Relaxed structures from a DFT study of C on O's site in a stack of monoclinic ZrO2(010) between TiN(001) electrodes with 5.5 more O per nm²

They can include metastable forms and reference structures, such as a clean host or a free molecule. Learned potentials proposed many of the starting structures, and made any amorphous part.

A periodic cell (CN60O123Ti60Zr56), relaxed in r2SCAN:
300
Lattice="10.6607 0 0 3.6445 10.1684 0 0.5174 -0.2549 30.6042" pbc="T T T"
Ti 5.002 3.583 0.004
Ti 3.383 6.155 0.002
Ti 5.849 7.719 0.021
Ti 8.298 9.299 0.035
N 4.84 1.325 0.143
N 11.281 2.237 0.107
N 11.964 6.407 0.139
Ti 9.873 6.661 0.08
N 6.122 9.854 0.117
N 8.944 0.433 0.2
N 7.222 3.035 0.153
N 3.064 3.895 0.196
N 9.576 4.699 0.25
N 5.42 5.631 0.19
N 7.849 7.243 0.229
N 3.693 8.151 0.191
N 10.233 8.949 0.222
N 0.373 0.087 2.226
Ti 8.987 0.503 2.211
N 6.893 0.925 2.197
Ti 4.808 1.355 2.188
N 2.747 1.767 2.198
Ti 11.339 2.15 2.153
N 9.274 2.593 2.19
Ti 7.216 3.022 2.221
N 5.129 3.473 2.169
Ti 3.052 3.832 2.233
N 11.667 4.292 2.163
N 7.508 5.144 2.22
N 3.378 6.031 2.182
N 9.911 6.823 2.213
N 5.772 7.726 2.192
Ti 3.702 8.199 2.222
N 12.291 8.542 2.19
N 8.159 9.394 2.164
Ti 6.069 9.89 2.19
Ti 9.586 4.673 2.261
Ti 5.435 5.588 2.26
Ti 11.981 6.42 2.252
Ti 7.844 7.252 2.273
Ti 10.236 8.987 2.266
N 8.961 0.502 4.35
N 4.819 1.343 4.319
Ti 2.749 1.758 4.333
N 11.351 2.186 4.322
Ti 9.288 2.6 4.343
N 7.212 3.035 4.326
Ti 5.129 3.454 4.324
N 3.068 3.882 4.334
Ti 11.676 4.281 4.297
Ti 7.515 5.142 4.348
N 5.45 5.591 4.34
Ti 3.381 6.01 4.303
N 11.977 6.417 4.338
Ti 9.907 6.831 4.343
Ti 5.762 7.724 4.319
N 3.696 8.136 4.348
N 10.22 8.965 4.345
Ti 8.151 9.406 4.282
N 6.08 9.827 4.324
Ti 0.362 0.094 4.385
Ti 6.898 0.924 4.354
N 9.597 4.712 4.352
N 7.835 7.274 4.356
Ti 12.292 8.556 4.351
Ti 4.808 1.307 6.439
Ti 7.24 3.027 6.427
Ti 3.057 3.884 6.447
Ti 9.607 4.678 6.444
Ti 5.434 5.621 6.428
Ti 12.003 6.394 6.425
Ti 7.813 7.308 6.435
Ti 10.19 8.984 6.433
N 0.35 0.081 6.521
Ti 8.958 0.542 6.462
N 6.893 0.923 6.49
N 2.763 1.76 6.451
Ti 11.357 2.207 6.483
N 9.291 2.604 6.498
N 5.15 3.463 6.454
N 11.674 4.3 6.503
N 7.525 5.158 6.467
N 3.383 6.01 6.491
N 9.901 6.833 6.491
N 5.755 7.715 6.491
Ti 3.706 8.107 6.454
N 12.285 8.556 6.499
N 8.144 9.393 6.461
Ti 6.086 9.823 6.472
N 4.866 1.402 8.415
N 3.134 3.835 8.444
N 5.475 5.568 8.429
N 11.967 6.476 8.419
N 5.994 9.824 8.439
N 11.406 2.168 8.476
N 7.227 3.034 8.515
N 9.574 4.691 8.47
N 7.854 7.288 8.511
N 10.193 8.953 8.468
N 8.933 0.552 8.614
Ti 5.156 3.474 8.57
Ti 9.923 6.757 8.632
N 3.677 8.111 8.586
Ti 0.325 0.152 8.699
Ti 6.903 0.969 8.659
Ti 7.465 5.166 8.711
Ti 12.255 8.496 8.665
Ti 5.734 7.767 8.795
Ti 11.749 4.266 8.937
Ti 3.354 6.004 8.907
Ti 2.893 1.643 9.016
Ti 9.329 2.698 9.026
Ti 8.274 9.239 9.012
O 3.714 0.397 10.287
O 2.088 5.159 10.331
O 5.095 3.389 10.55
O 10.668 3.554 10.473
O 7.464 5.076 10.547
O 10.148 6.255 10.514
O 10.736 0.559 10.646
O 6.794 0.822 10.619
O 4.329 6.102 10.597
O 6.097 8.131 10.555
O 12.013 8.588 10.582
O 2.481 2.496 10.711
O 8.946 8.614 10.755
O 8.546 2.529 10.962
Zr 8.781 0.289 11.467
Zr 3.52 4.401 11.534
Zr 9.133 4.651 11.53
Zr 6.413 2.498 11.846
Zr 11.524 2.149 11.931
Zr 10.579 7.618 11.95
Zr 7.85 9.761 11.966
Zr 5.224 7.211 12.123
O 4.872 1.268 12.849
O 9.087 6.273 12.84
O 3.642 6.067 12.941
O 10.033 1.089 12.997
O 2.269 3.578 13.093
O 10.335 3.628 13.097
O 7.656 3.709 13.116
O 12.036 8.887 13.068
O 2.144 0.969 13.193
O 7.449 1.121 13.188
O 4.969 3.679 13.161
O 4.156 8.591 13.166
O 6.735 8.605 13.201
O 11.629 6.325 13.301
O 9.395 8.81 13.269
O 6.382 6.163 13.399
Zr 3.584 2.272 14.141
Zr 13.292 7.403 14.067
Zr 8.924 2.334 14.157
Zr 8.032 7.28 14.209
Zr 11.579 4.626 14.532
Zr 6.216 4.534 14.611
Zr 5.344 9.617 14.59
Zr 10.733 9.731 14.633
O 3.437 0.606 15.423
O 8.705 0.668 15.428
O 2.497 5.736 15.379
O 7.876 5.658 15.432
O 2.127 3.206 15.708
O 4.784 3.154 15.727
O 10.148 3.218 15.673
O 3.892 8.296 15.688
O 9.226 8.278 15.738
O 11.889 8.327 15.705
O 7.459 3.183 15.756
O 6.564 8.283 15.759
O 0.736 0.628 15.993
O 5.211 5.669 16.028
O 10.537 5.685 15.989
O 6.086 0.616 16.139
Zr 3.51 4.61 16.744
Zr 8.898 4.547 16.783
Zr 8.037 9.617 16.786
Zr 13.363 9.687 16.753
Zr 11.527 2.314 17.189
Zr 6.159 2.384 17.245
Zr 10.658 7.341 17.164
Zr 5.309 7.372 17.202
O 3.599 6.309 17.934
O 9.763 1.222 17.999
O 8.963 6.23 17.968
O 7.657 3.563 18.305
O 2.272 3.692 18.28
O 4.869 3.737 18.302
O 10.315 3.687 18.34
O 6.78 8.745 18.29
O 9.439 8.664 18.331
O 4.106 8.784 18.326
O 12.094 8.795 18.262
O 4.779 1.011 18.36
O 1.947 1.177 18.538
O 6.288 6.251 18.644
O 11.614 6.331 18.669
C 6.098 1.314 19.213
Zr 7.977 7.333 19.378
Zr 13.358 7.392 19.383
Zr 8.918 2.331 19.486
Zr 3.48 2.354 19.46
Zr 6.2 4.544 19.827
Zr 11.548 4.63 19.82
Zr 10.712 9.466 19.776
Zr 5.361 9.681 19.821
O 8.606 0.59 20.529
O 5.937 0.927 20.549
O 2.621 5.675 20.527
O 7.923 5.657 20.552
O 3.298 0.639 20.667
O 2.101 3.217 20.923
O 10.108 3.239 20.874
O 4.752 3.258 20.915
O 3.935 8.305 20.874
O 6.574 8.273 20.921
O 9.257 8.381 20.914
O 7.47 3.221 20.989
O 11.961 8.233 20.961
O 11.29 0.667 21.125
O 5.286 5.671 21.28
O 10.586 5.704 21.276
Zr 3.541 4.619 22.024
Zr 7.923 9.628 22.032
Zr 13.358 9.682 21.991
Zr 8.894 4.62 22.052
Zr 11.51 2.312 22.441
Zr 6.185 2.416 22.462
Zr 5.322 7.364 22.461
Zr 10.662 7.391 22.482
O 4.586 1.194 23.064
O 9.835 1.21 23.191
O 3.611 6.313 23.163
O 8.932 6.333 23.171
O 2.311 3.688 23.485
O 10.313 3.711 23.515
O 4.071 8.786 23.504
O 6.74 8.753 23.456
O 9.405 8.812 23.509
O 12.076 8.785 23.463
O 4.988 3.7 23.557
O 7.641 3.713 23.554
O 1.883 1.171 23.715
O 7.194 1.209 23.717
O 6.259 6.29 23.926
O 11.632 6.288 23.866
Zr 3.531 2.282 24.592
Zr 13.286 7.382 24.628
Zr 8.89 2.335 24.66
Zr 7.948 7.369 24.665
Zr 5.278 9.727 25.036
Zr 10.653 9.732 24.981
Zr 11.609 4.619 25.112
Zr 6.271 4.573 25.157
O 3.335 0.592 25.698
O 8.618 0.703 25.842
O 7.917 5.721 25.845
O 2.61 5.684 25.873
O 10.216 3.279 26.043
O 2.207 3.144 26.112
O 4.835 3.128 26.066
O 3.826 8.313 26.05
O 9.188 8.3 26.084
O 11.863 8.394 26.07
O 6.472 8.335 26.157
O 5.864 0.563 26.31
O 11.233 0.696 26.282
O 7.523 3.222 26.285
O 10.573 5.845 26.395
O 5.189 5.617 26.468
Zr 3.632 4.397 27.328
Zr 9.111 4.678 27.319
Zr 7.875 9.646 27.254
Zr 13.291 9.691 27.28
Zr 6.214 2.107 27.588
Zr 5.099 7.344 27.563
Zr 10.584 7.663 27.625
Zr 11.584 2.25 27.667
O 4.434 1.149 28.359
O 4.189 8.94 28.453
O 2.102 0.786 28.645
O 10.045 3.318 28.582
O 2.075 3.779 28.617
O 12.263 8.386 28.625
O 7.457 0.939 28.668
O 10.213 0.989 28.69
O 5.269 3.528 28.683
O 3.9 5.993 28.669
O 9.15 8.805 28.654
O 7.765 4.826 28.764
O 10.133 6.158 28.805
O 6.587 7.659 28.775
Ti 0.759 -0.111 29.993
Ti 3.339 1.242 30.071
Ti 9.81 2.402 30.287
Ti 7.41 0.766 30.487
Ti 7.959 4.89 30.537
Ti 12.305 4.022 30.58
Ti 12.688 8.298 30.597

A periodic cell (CN60O123Ti60Zr56, net moment 1 μB), relaxed in r2SCAN:
300
Lattice="10.6607 0 0 3.6445 10.1684 0 0.5174 -0.2549 30.6042" pbc="T T T"
Ti 5.844 7.708 0.017
Ti 8.295 9.283 0.012
N 11.263 2.245 0.117
N 11.961 6.401 0.145
Ti 9.873 6.654 0.077
N 6.122 9.846 0.118
N 8.939 0.423 0.206
N 4.839 1.317 0.154
N 7.217 3.035 0.164
N 3.058 3.895 0.202
N 5.415 5.626 0.195
N 7.846 7.239 0.236
N 3.684 8.144 0.197
N 10.23 8.946 0.233
N 9.573 4.694 0.256
Ti 11.331 2.151 2.148
N 0.368 0.085 2.228
Ti 8.983 0.5 2.209
N 6.888 0.923 2.203
Ti 4.802 1.351 2.188
N 2.741 1.765 2.2
N 9.268 2.59 2.2
Ti 7.211 3.021 2.223
N 5.124 3.47 2.174
Ti 3.044 3.833 2.232
N 11.661 4.29 2.173
N 7.504 5.142 2.226
N 3.373 6.027 2.187
N 9.907 6.821 2.219
N 5.767 7.722 2.197
Ti 3.694 8.195 2.222
N 12.285 8.539 2.198
N 8.154 9.39 2.17
Ti 6.062 9.886 2.187
Ti 9.586 4.669 2.263
Ti 5.428 5.585 2.263
Ti 11.978 6.416 2.254
Ti 7.84 7.251 2.277
Ti 10.232 8.982 2.27
N 4.813 1.341 4.319
Ti 2.744 1.756 4.334
N 11.345 2.185 4.323
Ti 9.283 2.598 4.346
N 7.207 3.035 4.328
Ti 5.124 3.454 4.329
N 3.062 3.881 4.332
Ti 11.671 4.278 4.306
Ti 7.511 5.141 4.349
N 5.445 5.591 4.34
Ti 3.375 6.011 4.308
N 11.972 6.415 4.337
Ti 9.903 6.83 4.346
Ti 5.757 7.724 4.322
N 3.691 8.136 4.348
N 10.214 8.964 4.347
Ti 8.145 9.405 4.288
N 6.074 9.826 4.324
Ti 0.357 0.094 4.38
N 8.956 0.501 4.352
Ti 6.892 0.923 4.353
N 9.592 4.711 4.353
N 7.83 7.273 4.357
Ti 12.287 8.557 4.358
Ti 4.803 1.308 6.441
N 2.757 1.761 6.449
Ti 7.235 3.027 6.427
Ti 3.051 3.885 6.446
Ti 9.603 4.678 6.444
Ti 5.429 5.623 6.425
Ti 11.997 6.395 6.424
Ti 7.811 7.309 6.435
Ti 10.183 8.986 6.434
N 0.343 0.083 6.515
Ti 8.952 0.542 6.464
N 6.887 0.923 6.488
Ti 11.352 2.205 6.486
N 9.286 2.604 6.497
N 5.145 3.466 6.45
N 11.669 4.3 6.503
N 7.521 5.158 6.466
N 3.377 6.012 6.49
N 9.897 6.833 6.489
N 5.75 7.717 6.491
Ti 3.698 8.111 6.451
N 12.279 8.559 6.498
N 8.137 9.394 6.457
Ti 6.082 9.825 6.477
N 4.861 1.412 8.413
N 3.127 3.843 8.438
N 5.47 5.574 8.426
N 11.963 6.476 8.417
N 5.977 9.832 8.436
N 11.4 2.168 8.474
N 7.222 3.035 8.511
N 9.569 4.693 8.469
N 7.853 7.283 8.509
N 10.186 8.952 8.468
N 8.926 0.555 8.61
Ti 5.152 3.481 8.568
Ti 9.927 6.749 8.636
N 3.67 8.116 8.581
Ti 0.322 0.154 8.718
Ti 6.892 0.972 8.668
Ti 7.463 5.171 8.712
Ti 12.249 8.503 8.666
Ti 5.72 7.759 8.787
Ti 11.752 4.263 8.944
Ti 3.345 6.008 8.904
Ti 2.892 1.643 9.018
Ti 9.321 2.701 9.028
Ti 8.272 9.217 9.033
O 3.711 0.396 10.28
O 2.089 5.166 10.327
O 5.09 3.404 10.529
O 10.669 3.562 10.468
O 7.465 5.077 10.538
O 10.15 6.265 10.508
O 6.099 8.14 10.533
O 10.743 0.553 10.635
O 6.784 0.828 10.605
O 4.319 6.131 10.587
O 12.012 8.596 10.572
O 2.48 2.504 10.692
O 8.936 8.618 10.751
O 8.552 2.529 10.936
Zr 8.782 0.297 11.469
Zr 3.534 4.427 11.536
Zr 9.136 4.661 11.533
Zr 6.417 2.52 11.836
Zr 11.535 2.164 11.936
Zr 10.595 7.619 11.958
Zr 7.861 9.791 11.973
Zr 5.219 7.252 12.112
O 4.883 1.297 12.839
O 9.101 6.286 12.834
O 3.665 6.086 12.944
O 10.045 1.103 12.979
O 12.052 8.9 13.049
O 2.274 3.594 13.074
O 10.344 3.643 13.087
O 4.987 3.706 13.11
O 7.67 3.735 13.069
O 2.149 0.979 13.168
O 7.469 1.138 13.153
O 4.154 8.615 13.162
O 6.741 8.633 13.187
O 11.645 6.344 13.292
O 9.406 8.826 13.251
O 6.402 6.201 13.356
Zr 3.576 2.293 14.127
Zr 8.932 2.354 14.146
Zr 13.3 7.425 14.075
Zr 8.046 7.314 14.203
Zr 11.576 4.645 14.548
Zr 6.209 4.599 14.562
Zr 5.341 9.64 14.599
Zr 10.747 9.746 14.625
O 3.406 0.633 15.414
O 8.703 0.691 15.423
O 2.51 5.748 15.368
O 7.881 5.699 15.411
O 4.735 3.227 15.645
O 7.485 3.24 15.649
O 2.111 3.228 15.695
O 10.152 3.244 15.657
O 3.899 8.309 15.687
O 6.574 8.303 15.743
O 9.243 8.301 15.733
O 11.898 8.344 15.704
O 0.726 0.642 15.978
O 6.034 0.677 15.975
O 5.233 5.685 16.032
O 10.559 5.719 15.99
Zr 3.505 4.638 16.746
Zr 8.919 4.589 16.77
Zr 8.047 9.632 16.756
Zr 13.353 9.691 16.773
Zr 6.183 2.477 17.072
Zr 11.527 2.319 17.187
Zr 5.315 7.39 17.213
Zr 10.67 7.383 17.212
O 3.597 6.331 17.922
O 9.777 1.242 17.965
O 8.971 6.252 17.953
O 4.891 1.059 18.258
O 7.65 3.601 18.255
O 2.284 3.693 18.265
O 4.909 3.705 18.308
O 10.317 3.698 18.328
O 9.421 8.683 18.348
O 4.111 8.804 18.331
O 6.786 8.753 18.268
O 12.083 8.787 18.275
O 1.976 1.175 18.523
C 6.256 1.12 18.729
O 6.271 6.266 18.661
O 11.613 6.316 18.682
Zr 3.501 2.347 19.437
Zr 7.984 7.336 19.383
Zr 13.343 7.405 19.398
Zr 8.888 2.337 19.451
Zr 6.218 4.55 19.834
Zr 11.566 4.616 19.825
Zr 5.401 9.673 19.82
Zr 10.627 9.539 19.889
O 8.684 0.572 20.448
O 2.655 5.645 20.511
O 7.954 5.608 20.518
O 3.438 0.604 20.573
O 2.137 3.18 20.917
O 4.798 3.183 20.886
O 10.115 3.203 20.854
O 9.252 8.215 20.898
O 3.959 8.29 20.868
O 6.597 8.275 20.93
O 7.456 3.161 20.963
O 11.985 8.217 20.987
O 0.713 0.631 21.174
O 5.312 5.644 21.298
O 10.627 5.646 21.315
O 6.158 0.474 21.427
Zr 3.578 4.584 22.024
Zr 8.891 4.579 22.046
Zr 8.023 9.651 22.033
Zr 13.359 9.672 21.971
Zr 11.503 2.31 22.438
Zr 6.186 2.275 22.465
Zr 5.337 7.376 22.455
Zr 10.663 7.37 22.469
O 9.767 1.219 23.141
O 3.609 6.301 23.144
O 4.461 1.203 23.154
O 8.923 6.293 23.159
O 2.297 3.698 23.48
O 7.649 3.685 23.542
O 10.308 3.694 23.53
O 6.743 8.745 23.485
O 4.068 8.777 23.502
O 12.076 8.794 23.478
O 4.973 3.679 23.557
O 9.406 8.743 23.565
O 1.803 1.2 23.789
O 7.13 1.26 23.932
O 6.252 6.277 23.929
O 11.626 6.292 23.89
Zr 3.508 2.291 24.603
Zr 7.952 7.351 24.642
Zr 13.295 7.371 24.604
Zr 8.882 2.31 24.666
Zr 5.297 9.706 25.03
Zr 10.66 9.69 25.002
Zr 6.266 4.542 25.118
Zr 11.598 4.608 25.103
O 3.324 0.59 25.734
O 7.917 5.692 25.832
O 8.645 0.671 25.876
O 2.618 5.67 25.871
O 3.842 8.289 26.046
O 4.825 3.113 26.083
O 2.183 3.156 26.138
O 10.209 3.263 26.056
O 9.187 8.265 26.113
O 11.881 8.36 26.094
O 6.485 8.317 26.178
O 11.244 0.666 26.309
O 7.52 3.213 26.306
O 5.868 0.517 26.36
O 10.569 5.824 26.413
O 5.198 5.589 26.471
Zr 7.878 9.634 27.245
Zr 3.617 4.403 27.305
Zr 9.084 4.66 27.295
Zr 13.311 9.662 27.264
Zr 5.118 7.323 27.543
Zr 6.207 2.099 27.577
Zr 10.582 7.64 27.622
Zr 11.565 2.239 27.656
O 4.425 1.134 28.381
O 4.208 8.918 28.461
O 10.03 3.303 28.588
O 2.062 3.778 28.633
O 12.261 8.379 28.646
O 2.088 0.791 28.665
O 7.445 0.952 28.691
O 10.209 0.968 28.699
O 5.272 3.513 28.703
O 3.898 5.985 28.671
O 9.149 8.791 28.679
O 7.765 4.827 28.772
O 10.138 6.15 28.822
O 6.586 7.628 28.788
Ti 0.761 -0.122 29.978
Ti 3.348 1.235 30.066
Ti 9.803 2.393 30.276
Ti 7.397 0.763 30.494
Ti 12.3 4.014 30.545
Ti 7.961 4.885 30.536
Ti 5.52 3.334 30.592
Ti 3.893 5.896 30.593
Ti 12.682 8.299 30.574

A periodic cell (CN60O123Ti60Zr56, net moment 1 μB), relaxed in r2SCAN:
300
Lattice="10.6607 0 0 3.6445 10.1684 0 0.5174 -0.2549 30.6042" pbc="T T T"
Ti 5.834 7.699 0.007
N 11.239 2.267 0.126
N 11.96 6.399 0.147
Ti 9.876 6.657 0.054
N 6.128 9.845 0.111
N 8.935 0.413 0.201
N 4.844 1.31 0.158
N 7.214 3.038 0.168
N 3.053 3.892 0.2
N 5.41 5.622 0.198
N 7.845 7.239 0.237
N 3.681 8.131 0.203
N 10.229 8.941 0.234
N 9.569 4.697 0.257
Ti 11.323 2.154 2.132
N 0.364 0.083 2.227
Ti 8.976 0.496 2.195
N 6.882 0.919 2.203
Ti 4.799 1.345 2.183
N 2.734 1.763 2.205
N 9.261 2.589 2.208
Ti 7.205 3.02 2.221
N 5.119 3.465 2.178
Ti 3.038 3.833 2.224
N 11.655 4.291 2.181
N 7.499 5.143 2.231
N 3.368 6.019 2.194
N 9.903 6.821 2.222
N 5.762 7.72 2.202
Ti 3.684 8.187 2.215
N 12.28 8.536 2.205
N 8.148 9.386 2.174
Ti 6.056 9.884 2.173
Ti 9.584 4.67 2.257
Ti 5.421 5.582 2.263
Ti 11.975 6.414 2.251
Ti 7.837 7.253 2.276
Ti 10.229 8.978 2.266
Ti 6.883 0.918 4.346
N 4.806 1.338 4.319
Ti 2.738 1.749 4.334
N 11.338 2.181 4.323
Ti 9.275 2.593 4.343
N 7.2 3.032 4.33
Ti 5.117 3.452 4.331
N 3.055 3.877 4.33
Ti 11.665 4.273 4.312
Ti 7.507 5.139 4.348
N 5.438 5.588 4.34
Ti 3.368 6.011 4.313
N 11.966 6.413 4.336
Ti 9.898 6.828 4.348
Ti 5.75 7.723 4.322
N 3.683 8.133 4.349
N 10.207 8.962 4.349
Ti 8.137 9.4 4.295
N 6.066 9.823 4.324
Ti 0.35 0.09 4.371
N 8.949 0.496 4.351
N 9.586 4.709 4.352
N 7.824 7.27 4.359
Ti 12.28 8.555 4.362
N 2.747 1.759 6.445
Ti 7.225 3.022 6.428
N 5.139 3.464 6.447
Ti 9.598 4.674 6.447
Ti 5.425 5.619 6.429
Ti 11.985 6.392 6.43
Ti 7.809 7.305 6.444
Ti 10.173 8.982 6.443
N 8.126 9.391 6.444
N 0.331 0.08 6.501
Ti 8.94 0.535 6.469
N 6.878 0.918 6.484
Ti 4.797 1.304 6.45
Ti 11.34 2.2 6.498
N 9.278 2.599 6.479
Ti 3.046 3.884 6.451
N 11.661 4.295 6.492
N 7.516 5.153 6.462
N 3.37 6.01 6.484
N 9.891 6.827 6.487
N 5.743 7.713 6.49
Ti 3.686 8.111 6.456
N 12.269 8.555 6.496
Ti 6.074 9.819 6.495
N 4.854 1.423 8.412
N 3.119 3.858 8.43
N 5.468 5.57 8.423
N 11.955 6.467 8.423
N 5.942 9.835 8.439
N 11.377 2.163 8.475
N 7.217 3.027 8.512
N 9.568 4.682 8.468
N 7.851 7.266 8.516
N 10.172 8.942 8.478
N 8.912 0.552 8.591
Ti 5.154 3.478 8.588
N 3.656 8.114 8.578
Ti 6.88 0.968 8.705
Ti 7.461 5.165 8.736
Ti 9.933 6.719 8.669
Ti 12.234 8.503 8.697
Ti 0.301 0.147 8.765
Ti 5.696 7.738 8.806
Ti 3.332 5.997 8.922
Ti 2.89 1.624 9.034
Ti 11.76 4.236 8.986
Ti 9.306 2.699 9.074
Ti 8.273 9.174 9.101
O 3.705 0.386 10.281
O 2.087 5.167 10.338
O 5.08 3.402 10.512
O 10.649 3.569 10.479
O 7.465 5.059 10.545
O 10.135 6.267 10.515
O 6.089 8.13 10.518
O 10.724 0.536 10.624
O 6.778 0.828 10.591
O 2.444 2.516 10.637
O 4.317 6.133 10.569
O 12 8.597 10.569
O 8.898 8.62 10.77
O 8.548 2.522 10.932
Zr 8.769 0.291 11.526
Zr 3.545 4.434 11.567
Zr 9.132 4.661 11.593
Zr 6.413 2.538 11.87
Zr 11.541 2.168 11.975
Zr 10.584 7.612 12.002
Zr 7.826 9.834 12.028
Zr 5.229 7.233 12.135
O 4.9 1.339 12.806
O 9.09 6.303 12.843
O 3.656 6.08 12.923
O 10.051 1.112 12.981
O 2.267 3.575 13.045
O 12.041 8.894 13.04
O 2.175 0.944 13.056
O 7.471 1.14 13.138
O 10.342 3.644 13.1
O 5.007 3.732 13.081
O 7.68 3.734 13.083
O 4.141 8.601 13.137
O 6.725 8.596 13.159
O 9.388 8.853 13.238
O 11.634 6.345 13.295
O 6.387 6.186 13.384
Zr 13.298 7.422 14.092
Zr 3.588 2.316 14.152
Zr 8.92 2.357 14.203
Zr 8.032 7.332 14.254
Zr 6.223 4.58 14.623
Zr 11.568 4.649 14.594
Zr 5.345 9.632 14.574
Zr 10.732 9.726 14.659
O 3.47 0.548 15.191
O 2.533 5.728 15.345
O 8.741 0.652 15.377
O 7.897 5.681 15.401
O 4.747 3.266 15.596
O 2.129 3.205 15.666
O 7.479 3.196 15.692
O 10.157 3.249 15.661
O 3.905 8.307 15.662
O 6.572 8.307 15.74
O 9.267 8.306 15.711
O 11.91 8.325 15.696
O 0.806 0.629 15.982
O 6.071 0.667 15.99
O 10.579 5.725 16.012
O 5.258 5.699 16.053
Zr 3.532 4.626 16.756
Zr 8.905 4.593 16.816
Zr 8.021 9.715 16.779
Zr 13.373 9.677 16.771
Zr 11.535 2.321 17.207
Zr 6.156 2.388 17.202
Zr 5.32 7.405 17.229
Zr 10.651 7.411 17.232
O 4.264 1.34 17.737
O 9.811 1.236 17.885
O 3.585 6.342 17.897
O 8.95 6.32 17.931
O 2.278 3.713 18.239
O 10.3 3.708 18.315
O 4.928 3.751 18.329
O 7.615 3.806 18.27
O 4.103 8.809 18.332
O 6.765 8.804 18.266
O 9.414 8.774 18.343
O 12.102 8.777 18.256
C 6.995 1.249 18.727
O 1.741 1.261 18.724
O 6.249 6.346 18.71
O 11.591 6.321 18.699
Zr 3.53 2.311 19.36
Zr 8.842 2.253 19.357
Zr 7.998 7.4 19.39
Zr 13.336 7.394 19.396
Zr 6.251 4.582 19.816
Zr 11.563 4.582 19.818
Zr 5.391 9.682 19.826
Zr 10.721 9.636 19.862
O 8.876 0.54 20.533
O 3.537 0.562 20.464
O 2.665 5.64 20.496
O 7.976 5.667 20.528
O 2.149 3.192 20.935
O 4.815 3.185 20.871
O 10.143 3.207 20.892
O 9.272 8.247 20.904
O 3.981 8.269 20.871
O 7.475 3.202 20.973
O 12.005 8.212 20.985
O 6.62 8.287 20.951
O 0.845 0.566 21.329
O 5.325 5.648 21.321
O 10.644 5.658 21.31
O 6.196 0.532 21.387
Zr 3.588 4.577 21.98
Zr 8.913 4.576 21.993
Zr 8.054 9.664 21.992
Zr 13.407 9.656 21.996
Zr 6.2 2.313 22.425
Zr 11.515 2.333 22.414
Zr 5.355 7.378 22.434
Zr 10.674 7.383 22.427
O 4.461 1.222 23.12
O 3.614 6.297 23.139
O 9.797 1.216 23.184
O 8.944 6.3 23.157
O 2.309 3.718 23.489
O 7.662 3.703 23.547
O 4.106 8.751 23.538
O 6.773 8.762 23.491
O 12.101 8.794 23.493
O 4.985 3.69 23.562
O 10.315 3.71 23.554
O 9.431 8.767 23.552
O 1.81 1.24 23.843
O 7.139 1.276 23.925
O 6.266 6.291 23.943
O 11.633 6.305 23.899
Zr 3.525 2.299 24.568
Zr 8.899 2.317 24.629
Zr 7.983 7.352 24.595
Zr 13.318 7.358 24.578
Zr 5.325 9.717 25.004
Zr 10.691 9.701 24.963
Zr 6.282 4.551 25.087
Zr 11.604 4.602 25.065
O 3.356 0.602 25.732
O 7.927 5.709 25.838
O 8.654 0.691 25.89
O 2.63 5.671 25.88
O 4.834 3.119 26.088
O 2.192 3.162 26.143
O 10.219 3.263 26.066
O 3.849 8.288 26.056
O 9.206 8.27 26.099
O 11.898 8.372 26.103
O 6.498 8.335 26.198
O 11.259 0.653 26.324
O 7.53 3.236 26.321
O 5.894 0.52 26.356
O 10.577 5.821 26.418
O 5.21 5.588 26.479
Zr 7.906 9.647 27.193
Zr 13.321 9.664 27.228
Zr 3.608 4.417 27.261
Zr 9.072 4.66 27.259
Zr 6.221 2.112 27.542
Zr 5.131 7.328 27.508
Zr 11.553 2.251 27.62
Zr 10.591 7.627 27.575
O 4.429 1.126 28.383
O 4.208 8.915 28.476
O 10.031 3.309 28.589
O 2.057 3.787 28.635
O 12.259 8.379 28.649
O 2.079 0.815 28.677
O 7.438 0.967 28.701
O 10.211 0.973 28.7
O 5.293 3.5 28.719
O 3.897 5.988 28.67
O 9.15 8.78 28.679
O 7.778 4.834 28.775
O 10.149 6.162 28.829
O 6.574 7.595 28.805
Ti 0.762 -0.116 29.946
Ti 3.372 1.232 30.038
Ti 9.797 2.398 30.249
Ti 7.386 0.763 30.488
Ti 12.298 4.009 30.501
Ti 7.965 4.888 30.528
Ti 12.678 8.301 30.53
Ti 5.528 3.339 30.571
Ti 3.889 5.891 30.559
Ti 8.812 9.007 30.566
